Relaxed structures: BaPt on amorphous HfSiO4

The learned potential PET-MAD made the oxide and the electrode by melting and quenching. DFT then relaxed the atoms toward forces of 0.1 eV/Å.

A periodic stack of oxide and electrode (Ba16Hf19O76Pt15Si19), relaxed in r2SCAN:
145
Lattice="10.5 0 0 0 10.5 0 0 0 25.7094" pbc="T T T"
O 8.015 6.965 0.392
O 1.509 0.294 0.481
O 2.962 8.647 0.479
Si 0.041 0.998 0.621
O 7.149 1.77 0.745
Hf 10.138 8.031 0.835
O 4.128 6.144 1.112
O 6.047 8.795 1.156
O 0.035 6.225 1.336
Si 7.309 7.885 1.557
Hf 6.294 0.277 1.823
O 6.138 4.621 1.778
O 8.535 8.929 1.804
O 4.232 0.382 1.908
O 9.086 4.097 1.959
O 9.936 1.039 2.112
Si 4.566 5.012 2.129
Hf 2.455 9.641 2.054
O 3.701 3.629 2.164
Hf 7.335 3.289 2.423
O 0.512 9.007 2.384
Si 10.21 5.13 2.456
O 7.207 7.024 2.934
O 5.845 1.975 3.037
Hf 3.881 1.943 3.128
O 1.058 4.634 3.17
O 7.455 0.098 3.41
O 3.166 8.362 3.402
Hf 9.415 10.106 3.526
O 2.239 0.644 3.677
O 4.56 5.509 3.694
O 9.56 5.972 3.775
Si 8.296 6.957 4.142
O 7.26 3.82 4.365
O 8.898 8.363 4.574
Si 2.814 8.053 4.921
O 4.094 1.41 5.134
Hf 0.951 5.248 5.062
O 1.436 7.256 5.186
Si 2.672 0.588 5.294
Si 4.219 5.536 5.258
O 9.651 0.319 5.375
O 10.238 3.624 5.389
O 7.566 6.294 5.433
O 2.846 4.74 5.637
Si 7.062 4.758 5.655
O 3.999 7.127 5.662
O 2.861 9.501 5.737
Ba 6.736 0.998 5.982
O 5.477 4.87 6.087
O 1.692 1.405 6.239
Si 9.649 4.081 6.831
O 7.979 4.127 6.859
O 10.341 5.563 6.899
Hf 10.335 1.09 7.169
Ba 9.536 8.07 7.294
O 10.22 3.015 7.9
Ba 2.554 3.068 8.157
Ba 3.692 8.366 8.226
Pt 6.182 10.487 8.811
Pt 8.792 0.08 8.948
Pt 3.669 0.574 9.236
Pt 1.013 10.455 9.172
Ba 6.603 2.479 10.835
Pt 10.026 0.298 11.468
Ba 6.976 9.017 11.5
Pt 8.335 5.975 11.909
Ba 0.362 7.721 12.018
Ba 2.806 0.177 12.071
Ba 10.197 3.488 12.683
Pt 8.03 0.965 13.057
Pt 5.427 0.981 13.481
Ba 3.877 3.968 14.363
Pt 1.246 6.303 14.735
Pt 2.171 8.728 14.677
Pt 6.814 2.745 14.88
Ba 10.482 0.281 15.04
Ba 8.107 5.862 14.951
Pt 3.342 0.528 15.111
Pt 1.048 3.944 15.695
Pt 9.197 2.956 15.761
Ba 6.184 0.057 16.452
O 7.479 7.756 16.549
Pt 5.512 3.891 17.008
Ba 2.312 7.415 17.424
Ba 2.842 2.524 17.894
Si 7.46 7.686 18.132
Ba 9.049 4.078 18.426
O 7.623 9.218 18.688
O 6.158 6.923 18.758
O 8.79 6.867 18.801
Hf 5.217 5.264 19.299
O 3.102 5.538 19.262
O 5.285 10.315 19.281
O 0.507 8.41 19.364
O 0.472 5.795 19.525
O 6.728 3.97 19.839
Si 10.077 7.161 19.76
O 2.773 9.677 20.242
O 1.704 3.561 20.348
Si 1.864 5.18 20.266
Si 4.107 0.072 20.36
Hf 7.07 9.958 20.412
O 3.604 1.609 20.472
O 7.34 1.432 20.721
O 9.29 10.2 20.884
Si 7.27 3.044 21.018
O 8.91 3.274 21.042
Hf 0.915 9.52 21.084
O 4.919 5.273 21.305
O 9.709 7.467 21.338
O 7.18 8.275 21.472
Hf 9.616 1.504 21.706
O 1.858 5.798 21.722
O 5.077 10.255 21.724
Hf 2.275 2.293 21.857
Si 8.388 7.685 22.335
O 6.552 3.218 22.465
O 1.72 8.38 22.534
O 0.38 2.674 22.969
O 3.49 3.261 22.992
O 2.986 0.548 23.124
Hf 4.827 4.671 23.113
O 8.266 6.252 23.052
O 0.263 10.349 23.145
Si 4.538 0.015 23.265
O 8.482 0.978 23.455
Hf 1.573 6.506 23.553
O 8.647 8.768 23.554
Si 9.364 10.159 23.917
O 5.582 0.934 24.077
O 3.366 5.776 24.057
O 4.272 9.124 24.05
O 5.843 6.454 24.225
Si 10.338 3.485 24.32
Hf 2.104 9.36 24.328
Hf 7.007 2.284 24.372
O 8.679 3.694 24.39
O 0.506 4.934 24.388
Hf 7.507 5.554 24.704
O 6.116 4.001 24.776
O 0.536 7.987 24.813
Hf 4.159 7.287 25.16
O 9.592 10.325 25.525
O 0.066 2.413 25.554

A periodic stack of oxide and electrode (Ba16Hf19O76Pt15Si19), relaxed in r2SCAN:
145
Lattice="10.5 0 0 0 10.5 0 0 0 25.2837" pbc="T T T"
O 1.586 7.871 0.044
O 3.76 5.606 0.146
O 2.232 0.31 0.184
O 8.604 1.244 0.339
O 1.174 4.827 0.342
O 4.896 1.106 0.498
O 3.158 3.011 0.838
O 7.169 9.04 0.817
Si 2.676 4.599 0.863
Hf 0.948 9.603 0.936
Hf 5.386 9.687 1.042
Hf 8.351 7.56 1.324
O 9.62 3.367 1.505
Si 9.378 1.786 1.652
O 5.621 4.149 1.82
O 9.361 5.797 1.837
O 0.24 0.964 1.978
Hf 4.705 2.414 2.185
O 6.766 6.622 2.163
O 9.746 8.861 2.22
O 2.76 4.807 2.494
O 4.481 8.64 2.499
O 5.996 0.697 2.646
Si 6.286 5.225 2.837
O 2.131 9.813 2.904
O 8.455 1.725 3.012
Hf 9.498 4.459 3.349
O 7.547 4.574 3.599
Si 3.37 8.981 3.575
Si 7.245 0.837 3.656
O 3.365 1.787 3.69
Hf 1.41 1.084 3.823
O 0.913 3.141 3.755
Si 1.83 4.541 3.779
Si 9.403 9.222 3.789
O 0.669 5.651 3.878
O 7.844 9.811 3.865
O 5.24 5.749 4.052
O 2.753 7.75 4.458
O 9.254 7.774 4.488
O 10.333 10.322 4.475
O 4.137 9.866 4.746
O 2.903 4.504 5.011
O 6.788 1.421 5.101
Hf 4.96 2.179 5.175
Si 4.381 5.138 5.287
O 9.426 4.664 5.439
Ba 6.572 7.917 5.353
O 1.938 0.525 5.728
Hf 10.044 6.489 5.866
O 5.206 3.956 6.044
Si 2.793 7.438 6.072
Si 3.325 10.303 6.13
O 4.116 6.451 6.261
O 1.44 6.787 6.584
O 4.331 0.835 6.817
O 3.079 8.854 6.872
Ba 7.834 4.028 7.37
Ba 10.095 10.075 7.499
Pt 8.632 7.203 7.788
Ba 5.445 0.443 9.306
Pt 8.374 0.887 9.74
Ba 1.58 4.777 9.735
Pt 9.194 3.391 9.97
Pt 8.761 8.761 9.975
Pt 9.247 6.033 10.065
Ba 6.748 6.94 11.328
Ba 0.516 1.174 11.361
Pt 3.655 2.29 11.824
Ba 6.932 2.743 12.133
Pt 7.905 9.996 12.219
Pt 9.499 4.759 12.476
Ba 10.479 7.726 12.515
Pt 1.522 3.964 12.607
Ba 4.595 9.836 13.132
Ba 3.975 4.841 13.908
Pt 7.385 5.486 13.949
Pt 2.011 1.418 13.992
Pt 9.945 0.286 14.162
Pt 4.631 1.885 14.516
Pt 7.349 0.829 14.557
Ba 10.06 3.178 15.074
Ba 7.742 8.381 15.489
Pt 5.388 10.395 16.257
Ba 2.122 10.347 16.479
Ba 6.334 3.117 16.641
O 0.123 1.409 18.306
O 0.134 9.204 18.253
O 10.093 4.014 18.716
Si 10.285 0.027 19.129
O 4.84 3.096 19.144
O 9.649 6.646 19.106
Ba 5.628 9.844 19.138
O 2.064 2.962 19.195
Si 0.443 2.732 19.272
O 7.563 4.823 19.263
Si 9.146 5.162 19.499
O 8.76 10.306 19.704
Si 3.497 2.542 19.906
Hf 0.398 8.029 19.988
O 2.429 8.426 20.028
O 3.491 0.932 20.137
Hf 5.832 4.555 20.292
O 4.767 6.141 20.265
O 0.74 10.236 20.436
O 10.362 2.22 20.681
O 1.234 6.368 20.943
O 9.463 4.977 21.094
O 6.71 0.695 21.334
O 3.697 3.404 21.3
Hf 3.294 7.015 21.329
O 7.079 8.299 21.41
Hf 2.668 10.008 21.441
Hf 8.353 9.863 21.594
O 4.539 8.796 21.657
O 1.286 3.962 21.811
Si 0.375 5.287 21.817
O 9.86 8.427 21.782
O 6.411 4.497 22.115
Si 5.891 8.351 22.533
Hf 0.461 2.166 22.57
O 1.776 0.715 22.742
O 2.102 8.307 22.73
Si 6.051 0.739 22.812
Si 3.088 3.924 22.77
O 3.114 5.556 22.825
O 4.454 0.832 22.916
O 9.18 0.805 22.902
O 0.093 5.817 23.312
O 5.69 6.986 23.428
O 6.492 9.703 23.351
O 6.914 1.815 23.721
O 2.078 2.979 23.698
O 4.428 3.533 23.73
Hf 0.21 7.955 23.707
O 9.565 3.01 23.939
Hf 5.914 4.958 23.941
Si 8.498 1.746 24.084
Hf 3.325 7.299 24.298
Hf 3.35 1.561 24.517
O 10.207 9.559 24.704
O 7.617 4.737 24.815
O 9.208 7.029 24.905
O 4.358 8.826 24.9
Hf 9.669 4.949 25.213

A periodic stack of oxide and electrode (Ba16Hf19O76Pt15Si19), relaxed in r2SCAN:
145
Lattice="10.5 0 0 0 10.5 0 0 0 25.8739" pbc="T T T"
O 9.875 1.922 0.153
Hf 1.29 2.111 0.248
O 6.067 2.933 0.33
O 3.222 5.594 0.591
Si 1.932 8.975 0.641
Hf 10.103 6.408 0.879
O 7.938 9.981 1.118
O 5.353 7.255 1.228
O 1.057 7.758 1.189
Si 5.002 8.832 1.242
O 1.143 10.361 1.241
O 3.413 9.054 1.32
O 8.551 7.207 1.596
O 7.938 2.935 1.79
O 1.991 2.699 1.992
Si 6.277 3.3 2.048
Hf 4.369 5.799 2.094
O 4.527 3.656 2.181
O 0.141 5.043 2.208
O 5.788 9.385 2.534
O 6.462 4.943 2.611
Hf 7.929 8.734 2.713
Si 3.339 2.652 2.833
Si 0.456 10.255 2.82
O 3.919 1.176 2.965
O 9.829 9.14 3.049
O 10.283 1.173 3.19
O 6.281 2.234 3.302
Hf 8.408 1.761 3.59
O 3.286 6.514 3.585
O 1.731 9.82 3.725
Si 10.378 5.126 3.783
O 7.547 0.003 3.97
Hf 5.456 0.41 3.975
Si 7.233 5.57 4.004
O 7.069 7.183 4.005
O 8.784 5.108 4.053
O 3.117 3.348 4.29
O 0.605 6.507 4.296
O 0.556 3.946 4.695
Si 2.149 6.626 4.748
O 4.239 9.451 4.727
Si 2.654 9.572 5.011
O 6.436 4.931 5.282
O 8.174 2.473 5.358
Si 2.043 3.839 5.396
O 2.337 8.015 5.582
O 5.377 1.311 5.782
O 2.462 5.399 5.794
Ba 5.312 7.514 6.143
O 2.352 0.11 6.182
Hf 6.365 3.067 6.243
O 2.054 2.904 6.684
Hf 3.598 1.449 7.234
O 4.799 3.137 7.494
Ba 10.208 2.386 7.967
Ba 1.587 8.844 8.314
Pt 4.558 9.724 8.591
Ba 3.422 4.543 9.338
Pt 2.529 1.243 9.547
Ba 7.432 8.449 10.022
Ba 5.832 1.565 10.268
Pt 0.572 5.621 10.27
Pt 0.827 2.996 10.738
Pt 0.056 0.347 10.75
Pt 0.105 8.168 10.753
Ba 8.305 4.585 11.32
Pt 3.242 2.469 11.95
Ba 3.062 9.589 11.934
Pt 8.17 0.312 11.959
Pt 5.16 4.235 12.175
Pt 5.788 6.767 12.175
Ba 2.13 5.478 12.848
Pt 6.257 9.264 12.915
Ba 10.483 1.945 13.55
Ba 9.371 8.184 13.525
Ba 6.054 1.639 14.244
Pt 9.305 4.837 14.182
Pt 4.241 8.195 14.305
Ba 6.045 5.762 14.985
Pt 1.78 7.465 15.066
Pt 7.965 3.483 16.081
Ba 0.075 5.223 16.85
Ba 2.746 9.338 16.956
Ba 7.397 2.443 19.094
O 1.822 5.347 19.081
O 1.155 8.288 19.216
O 10.1 6.359 19.669
Si 1.19 6.713 19.709
O 3.97 0.22 19.755
O 9.316 9.67 19.918
O 6.655 9.905 19.895
O 1.322 0.161 20.014
O 2.481 2.557 20.13
Si 0.397 9.347 20.289
Si 2.669 0.986 20.447
O 4.721 8.203 20.434
Si 5.1 9.757 20.501
Si 7.953 9.197 20.694
O 7.354 4.54 20.793
O 7.894 7.575 20.936
O 9.968 3.679 21.012
Hf 2.116 4.358 20.976
Hf 8.946 5.652 21.125
O 2.124 6.715 21.067
O 4.006 4.882 21.298
O 5.725 2.338 21.373
O 8.287 1.632 21.58
O 0.297 8.674 21.755
Si 9.553 2.489 22.048
Hf 4.122 7.019 21.972
O 5.153 10.309 22.03
O 2.802 0.863 22.091
Hf 5.812 4.167 22.097
O 0.314 1.502 22.297
O 0.385 5.652 22.298
O 7.677 9.614 22.258
O 5.91 6.207 22.437
O 2.886 8.686 22.464
Hf 6.638 1.137 22.718
O 2.128 3.354 22.83
Si 1.754 1.766 22.981
O 8.477 6.087 23.087
Hf 1.292 7.521 23.1
Hf 7.165 7.704 23.07
O 9.213 3.138 23.533
O 2.864 6.246 23.515
O 5.157 8.249 23.495
Hf 3.912 9.8 23.74
O 4.775 4.099 23.986
Hf 10.007 4.965 24.039
O 4.877 1.208 24.132
O 1.869 1.122 24.438
O 7.51 0.755 24.709
O 0.219 6.751 24.735
Hf 2.918 4.662 24.783
O 7.715 8.534 24.767
Si 5.008 2.685 24.863
O 2.228 8.949 24.899
O 1.048 3.988 25.179
O 3.504 2.832 25.585
Hf 8.209 2.776 25.552
Si 7.261 9.867 25.555
O 8.886 4.763 25.68
O 5.569 9.651 25.79

A periodic stack of oxide and electrode (Ba16Hf19O76Pt15Si19), relaxed in r2SCAN:
145
Lattice="10.5 0 0 0 10.5 0 0 0 25.0435" pbc="T T T"
Si 10.287 2.652 0.149
O 8.691 2.785 0.105
Hf 4.212 2.69 0.333
O 0.237 1.103 0.361
O 8.947 7.19 0.383
O 3.307 0.671 0.705
O 6.119 2.903 0.691
O 1.231 5.911 1.005
Si 7.578 3.363 1.12
Hf 0.174 7.548 1.105
O 6.495 7.968 1.077
O 9.419 9.543 1.217
O 7.782 4.926 1.306
O 0.35 3.389 1.49
Si 0.039 0.128 1.612
O 1.386 9.634 1.729
O 3.431 6.407 1.963
O 3.57 2.899 2.128
Hf 2.219 4.337 2.148
Hf 7.794 6.699 2.132
Si 2.894 10.338 2.053
O 4.011 9.23 2.268
O 8.009 2.626 2.585
O 9.687 7.019 2.863
O 6.367 0.432 2.967
O 10.38 0.929 3.021
O 2.644 0.619 3.455
Hf 10.19 3.214 3.512
O 0.689 4.954 3.519
Si 7.053 1.718 3.616
Si 3.365 6.656 3.581
Hf 5.456 9.194 3.603
O 7.018 5.727 3.725
O 7.412 8.38 3.69
O 3.217 5.046 3.965
O 1.929 7.319 4.077
O 4.63 7.416 4.194
O 6.086 2.651 4.465
O 8.286 1.189 4.649
Hf 0.207 6.462 4.661
O 9.148 4.595 4.848
O 9.877 8.94 4.877
Hf 0.16 0.405 5.05
Si 3.235 0.596 5.004
Si 8.319 8.461 5.034
Si 7.743 5.398 5.09
O 4.533 10.152 5.07
O 0.526 2.471 5.229
Hf 2.268 3.834 5.284
O 3.525 2.097 5.544
O 8.503 6.896 5.593
O 1.919 0.002 5.822
O 7.53 9.525 6.022
Si 7.964 0.632 6.186
O 1.106 5.364 6.156
Hf 5.439 3.246 6.282
O 6.891 4.708 6.272
O 3.857 4.402 6.505
O 9.515 0.598 6.715
O 6.887 1.546 6.907
Ba 2.905 6.654 7.708
Ba 9.611 4.041 7.764
Ba 0.871 0.149 8.837
Ba 6.154 0.299 9.205
Pt 0.939 5.499 9.917
Ba 3.352 3.31 10.193
Pt 1.844 7.993 10.293
Pt 0.17 2.936 10.368
Pt 3.436 10.147 10.597
Pt 9.191 0.833 11.054
Ba 9.213 8.118 11.284
Ba 7.531 3.401 12.031
Pt 6.825 10.471 12.067
Pt 4.626 1.555 12.154
Ba 4.691 7.937 12.308
Ba 1.522 0.886 12.882
Ba 1.137 5.367 12.95
Pt 4.157 3.747 13.561
Pt 8.724 0.939 13.739
Pt 8.832 6.082 13.887
Pt 9.14 3.552 14.66
Pt 3.606 6.093 14.789
Pt 2.961 8.6 14.778
Ba 5.556 0.754 14.913
Ba 9.988 8.852 15.212
Ba 6.453 5.291 15.537
Pt 10.388 1.444 15.694
Pt 2.179 0.27 15.97
Ba 2.426 3.448 16.172
Ba 3.281 8.44 17.718
O 9.586 8.473 17.867
Ba 9.366 2.698 18.085
O 4.087 3.35 18.267
O 6.053 1.584 18.427
O 7.458 9.954 18.5
Si 8.93 9.55 18.946
Si 5.457 2.995 19.035
O 1.228 3.639 19.045
O 10.325 6.089 19.067
Si 10.351 7.665 19.124
O 6.699 4.013 19.26
O 9.862 0.246 19.43
Si 6.351 0.293 19.368
O 1.185 8.486 19.424
O 5.043 9.808 19.484
Hf 2.816 2.842 19.944
O 2.42 0.923 20.006
O 9.147 8.348 20.166
O 2.706 5.435 20.363
Hf 0.681 4.989 20.544
O 4.87 2.829 20.571
O 3.997 7.718 20.625
Hf 0.994 10.311 20.674
O 6.898 0.682 20.813
O 6.554 8.281 20.937
Si 5.085 8.901 20.874
O 9.921 3.626 21.326
Hf 6.54 4.352 21.33
Si 3.667 6.275 21.339
O 7.969 5.66 21.586
O 1.857 3.355 21.677
O 5.008 5.52 21.735
O 0.367 6.607 21.873
Hf 8.09 7.55 21.912
O 0.323 1.146 21.978
O 1.625 9.017 22.072
O 4.751 9.878 22.114
Si 0.43 2.718 22.236
Hf 6.359 1.109 22.746
O 6.829 3.004 22.658
O 2.816 6.646 22.723
Si 1.358 7.578 22.718
O 9.198 8.63 23.144
O 4.479 1.595 23.596
O 6.777 7.77 23.613
O 7.796 0.38 23.816
O 0.4 3.139 23.801
Hf 3.986 10.179 23.988
O 1.313 7.698 24.344
O 4.195 8.229 24.623
Hf 8.083 9.144 24.648
O 5.097 5.961 24.818
Si 5.653 7.456 24.777
O 3.026 4.271 25.011
Hf 3.049 6.29 24.971

A periodic stack of oxide and electrode (Ba16Hf19O76Pt15Si19), relaxed in r2SCAN:
145
Lattice="10.5 0 0 0 10.5 0 0 0 26.4607" pbc="T T T"
O 9.699 7.426 0
O 9.452 2.581 0.212
Hf 8.018 5.894 0.151
O 1.048 9.738 0.29
O 6.524 4.65 0.537
O 3.926 8.187 0.503
Si 5.34 3.672 0.966
O 3.893 4.504 1.153
O 9.022 10.314 1.382
O 7.227 7.262 1.607
Hf 0.408 6.408 1.842
Hf 9.467 1.736 1.947
O 2.583 6.43 1.862
Si 1.294 9.811 1.901
O 9.018 5.268 1.97
Si 4.169 8.871 1.994
Hf 7.379 9.212 1.959
O 5.516 9.775 1.968
O 2.844 9.726 2.323
O 5.537 3.072 2.446
O 1.387 4.288 2.416
Si 2.851 4.921 2.413
O 0.449 8.515 2.436
O 0.777 0.778 2.471
O 7.669 1.673 2.757
O 4.408 7.79 3.165
Hf 7.76 6.319 3.409
Si 6.758 2.797 3.503
O 10.062 2.682 3.635
O 8.059 8.597 3.771
O 7.518 4.179 3.898
Hf 10.258 4.793 3.918
O 3.563 4.896 3.903
O 0.931 6.503 4.015
Hf 10.091 7.974 4.287
O 3.012 1.449 4.47
Hf 1.048 1.588 4.491
O 0.765 9.892 4.612
O 6.118 2.119 4.848
Hf 4.359 6.96 4.921
O 6.221 6.482 5.019
O 9.047 6.186 5.074
O 1.405 3.773 5.156
Si 2.835 4.49 5.424
Hf 4.407 1.709 5.737
O 3.016 5.935 6.105
O 4.342 8.52 6.143
O 3.837 3.491 6.235
Si 0.593 9.936 6.234
O 0.467 1.052 6.394
O 9.875 8.878 6.462
Ba 7.532 4.635 6.722
Ba 7.213 8.747 6.87
O 1.88 9.31 7.022
O 4.082 0.37 7.189
Si 3.508 9.328 7.307
Ba 0.168 7.572 8.801
O 3.75 8.731 8.757
Pt 7.875 6.643 9.183
Ba 8.964 1.411 9.767
Ba 4.947 6.71 9.856
Ba 4.349 0.375 10.247
Pt 7.587 9.052 10.327
Pt 8.148 4.339 10.413
Pt 10.12 9.446 11.069
Ba 0.988 3.816 11.823
Pt 1.513 0.696 11.855
Pt 6.973 0.603 12.108
Pt 5.603 8.669 12.138
Ba 7.981 6.648 12.591
Ba 2.01 8.211 12.666
Pt 8.409 2.986 12.752
Ba 5.379 3.534 12.964
Pt 4.366 6.484 13.12
Ba 9.788 0.586 13.981
Pt 2.522 2.131 13.986
Ba 4.941 10.35 14.524
Pt 10.429 3.786 14.605
Pt 2.429 4.915 14.613
Pt 7.846 4.589 14.88
Pt 2.087 10.155 15.324
Pt 2.175 7.439 15.552
Ba 5.011 5.886 16.187
Ba 9.816 5.905 16.699
Ba 1.927 2.594 16.858
Ba 2.246 8.739 18.24
O 8.042 7.537 18.915
O 8.52 4.706 19.107
O 5.398 5.529 19.258
O 10.148 9.358 19.258
O 1.279 1.379 19.907
O 2.939 3.495 19.879
Hf 7.121 5.995 19.947
Si 9.091 8.282 19.899
Hf 3.584 5.409 20.226
O 3.851 0.961 20.295
O 9.044 2.239 20.29
Hf 10.07 0.553 20.438
Si 8.968 3.841 20.394
Si 2.658 2.032 20.508
O 1.777 6.215 20.604
O 9.824 7.085 20.704
O 10.313 4.479 21.016
O 8.348 9.355 20.953
Si 0.383 5.993 21.346
O 7.66 4.306 21.384
O 6.988 7.238 21.475
O 5.804 9.663 21.659
O 6.258 2.129 21.752
O 4.426 6.133 21.91
Si 7.11 8.766 21.942
Hf 4.876 0.821 22.04
O 0.093 0.051 22.189
O 2.696 2.025 22.191
Si 6.887 3.379 22.562
O 0.398 6.171 22.935
O 2.963 4.418 22.965
O 5.691 4.231 23.202
Si 4.383 5.218 23.244
Si 2.274 3.046 23.445
O 7.526 8.907 23.498
O 7.998 2.912 23.623
O 0.69 3.123 23.641
Si 0.491 10.173 23.705
O 2.092 10.169 23.856
O 4.779 1.068 24.011
O 10.396 8.712 24.238
O 5.168 8.822 24.635
O 10.087 0.614 24.727
Hf 9.582 3.073 24.782
O 4.285 5.75 24.755
Hf 0.339 6.675 24.827
O 2.916 2.633 24.863
Si 6.729 8.471 24.878
O 2.218 7.612 25.037
O 9.334 5.043 25.196
O 7.035 6.933 25.221
Hf 3.352 9.338 25.214
Si 4.145 1.7 25.373
Hf 9.626 9.522 26.04
O 7.509 9.32 26.081
O 1.317 5.562 26.203
O 3.609 0.48 26.263
O 5.163 2.589 26.251
Hf 3.162 6.327 26.287

A periodic stack of oxide and electrode (Ba16Hf19O76Pt15Si19), relaxed in r2SCAN:
145
Lattice="10.5 0 0 0 10.5 0 0 0 24.9055" pbc="T T T"
O 7.475 5.568 0.186
O 3.387 5.799 0.238
Si 6.604 6.954 0.176
O 3.426 8.476 0.16
Si 3.092 10.062 0.199
Si 7.079 3.993 0.307
O 0.392 6.736 0.698
O 7.534 8.162 0.661
Si 0.08 0.185 0.811
O 6.884 0.49 0.883
O 4.182 0.383 1.052
Si 3.773 7.145 1.081
O 1.708 10.342 1.107
O 3.307 3.378 1.184
O 5.378 6.951 1.255
O 10.24 4.115 1.473
O 9.761 9.545 1.569
O 7.525 3.405 1.734
O 0.052 1.487 1.799
Si 5.552 0.608 1.88
Hf 7.885 9.404 2.146
Hf 0.432 5.698 2.409
O 2.962 7.274 2.456
Hf 9.203 2.973 2.652
Si 3.179 3.738 2.742
O 5.833 9.766 2.786
O 5.435 1.837 2.864
O 1.987 4.723 3.04
Hf 1.607 0.837 3.164
O 8.227 0.752 3.241
O 2.923 2.298 3.519
O 4.518 4.279 3.502
O 9.583 4.754 3.78
O 7.79 8.314 3.833
O 0.841 7.017 4.132
O 5.091 7.428 4.092
O 2.203 9.772 4.058
O 0.223 1.731 4.326
Hf 2.918 7.716 4.463
O 8.037 2.879 4.611
Si 7.782 1.266 4.703
Hf 4.781 2.283 4.774
Hf 5.689 9.183 4.794
Hf 5.252 5.508 4.931
O 6.284 0.803 5.176
O 7.509 6.03 5.296
Si 7.957 7.617 5.307
O 3.574 6.129 5.649
Hf 9.055 4.505 5.682
Si 0.373 7.18 5.698
O 9.443 7.987 5.845
O 4.021 9.009 5.832
O 8.802 0.707 5.861
Si 10.238 1.518 5.87
O 5.49 3.75 5.863
O 3.612 1.288 5.975
O 6.894 8.45 6.199
O 10.487 5.73 6.305
O 1.579 8.102 6.277
O 10.02 2.966 6.557
O 0.734 0.639 6.742
Hf 2.574 10.234 6.7
Ba 9.159 9.539 8.386
Ba 3.998 7.472 8.512
Ba 0.942 2.623 8.849
Ba 5.747 1.204 9.142
Pt 2.643 10.232 9.19
Pt 6.354 8.664 9.982
Pt 0.5 0.249 10.614
Pt 8.736 1.674 10.581
Ba 7.486 5.768 10.856
Pt 4.756 7.495 11.844
Ba 4.273 4.376 12.105
Ba 0.757 7.879 12.077
Pt 6.734 2.313 12.25
Ba 3.661 0.053 12.395
Ba 7.625 9.773 12.451
Ba 10.286 3.466 12.686
Pt 7.547 4.378 13.741
Pt 8.632 6.811 13.655
Pt 3.056 7.725 13.9
Pt 2.513 5.145 14.162
Ba 5.775 6.846 14.932
Pt 1.239 9.28 15.045
Pt 9.133 9.068 15.193
Pt 1.372 3.244 15.493
Ba 8.718 1.573 15.571
Pt 3.898 9.724 15.559
Pt 6.521 9.864 15.637
Ba 0.169 6.394 15.82
Ba 4.259 2.216 15.935
Ba 1.754 10.077 17.834
Hf 0.879 3.196 17.863
O 9.872 4.6 17.963
Ba 7.311 9.031 18.297
O 10.332 1.574 18.384
O 2.658 2.351 18.491
O 9.508 7.2 18.452
O 7.442 5.544 18.888
Si 9.051 5.598 18.888
O 4.357 4.187 19.336
O 8.146 0.837 19.532
Si 3.262 3.111 19.812
Si 9.636 1.492 19.853
O 6.475 2.817 19.861
Si 10.157 7.414 19.976
O 1.224 7.761 19.991
Hf 6.09 4.758 20.167
O 1.994 3.967 20.419
O 9.755 5.859 20.387
Si 6.932 1.432 20.474
O 9.495 2.973 20.506
O 5.819 0.264 20.557
O 10.392 0.468 20.823
O 9.259 8.5 20.763
O 3.726 2.068 20.986
O 4.974 6.139 21.238
O 2.405 10.043 21.207
O 6.869 7.938 21.339
O 7.323 4.71 21.75
Hf 2.331 8.013 21.668
Hf 4.228 0.329 21.819
O 7.65 1.771 21.931
O 4.341 8.542 21.993
Si 5.522 7.386 22.078
Si 8.262 8.378 22.075
Hf 8.763 3.624 22.276
Hf 1.654 4.087 22.357
Hf 0.905 0.343 22.51
O 1.84 6.24 22.535
O 0.879 2.296 22.642
O 0.908 8.602 22.918
O 8.009 9.748 22.863
O 10.288 4.773 23.059
O 8.874 7.278 23.062
O 5.463 0.714 23.335
O 3.247 3.822 23.47
O 2.804 0.168 23.639
O 5.904 7.146 23.628
Hf 7.295 0.846 23.745
Hf 0.158 6.743 23.693
O 7.834 2.992 24.116
O 10.174 0.407 24.2
O 5.487 3.977 24.887
Si 3.892 4.268 24.857
